Relaxed point defects in TcPt4 (I4/m)

Each is one defect in a periodic cell, named by the atoms that it adds and removes. Nearby atoms may have rearranged, and its site needn't be the most stable one. Unless it was free, the lattice is the bulk crystal's, which may come from another functional.

One interstitial C atom (CPt32Tc8), relaxed in r2SCAN with the lattice free:
41
Lattice="-8.7973 0 0 4.3987 4.3987 7.8533 17.5947 17.5947 15.7066" pbc="T T T"
Pt -3.511 1.711 1.976
Pt -5.243 2.615 3.93
Pt -2.614 3.549 3.93
Tc -4.396 4.396 5.836
Pt 1.797 3.531 5.907
Pt -1.791 5.262 5.907
Pt 0.887 6.109 5.871
C -4.396 4.396 7.85
Pt 0.003 4.396 7.85
Tc 2.601 5.277 7.85
Tc 5.282 6.196 7.85
Pt -0.931 7.036 7.85
Pt 1.762 7.861 7.85
Pt 3.536 7.001 9.793
Pt 6.114 7.91 9.829
Pt 0.003 8.795 9.791
Pt 2.688 9.68 9.829
Pt 5.267 10.589 9.793
Tc 4.401 8.795 11.777
Pt 7.018 9.642 11.783
Pt 9.647 10.577 11.783
Pt 3.555 11.412 11.77
Pt 6.183 12.347 11.77
Pt 10.513 12.309 13.724
Pt 7.087 14.078 13.724
Pt 7.935 11.4 13.76
Pt 4.401 13.194 13.763
Pt 9.665 14.987 13.76
Pt 8.8 13.194 15.703
Pt 11.439 14.128 15.703
Pt 14.133 14.953 15.703
Tc 7.92 15.792 15.703
Tc 10.6 16.712 15.703
Pt 14.993 16.727 17.647
Pt 11.405 18.458 17.647
Pt 12.314 15.879 17.682
Tc 8.8 17.592 17.718
Tc 13.199 17.592 19.63
Pt 15.816 18.439 19.623
Pt 18.444 19.374 19.623
Pt 16.713 20.278 21.577
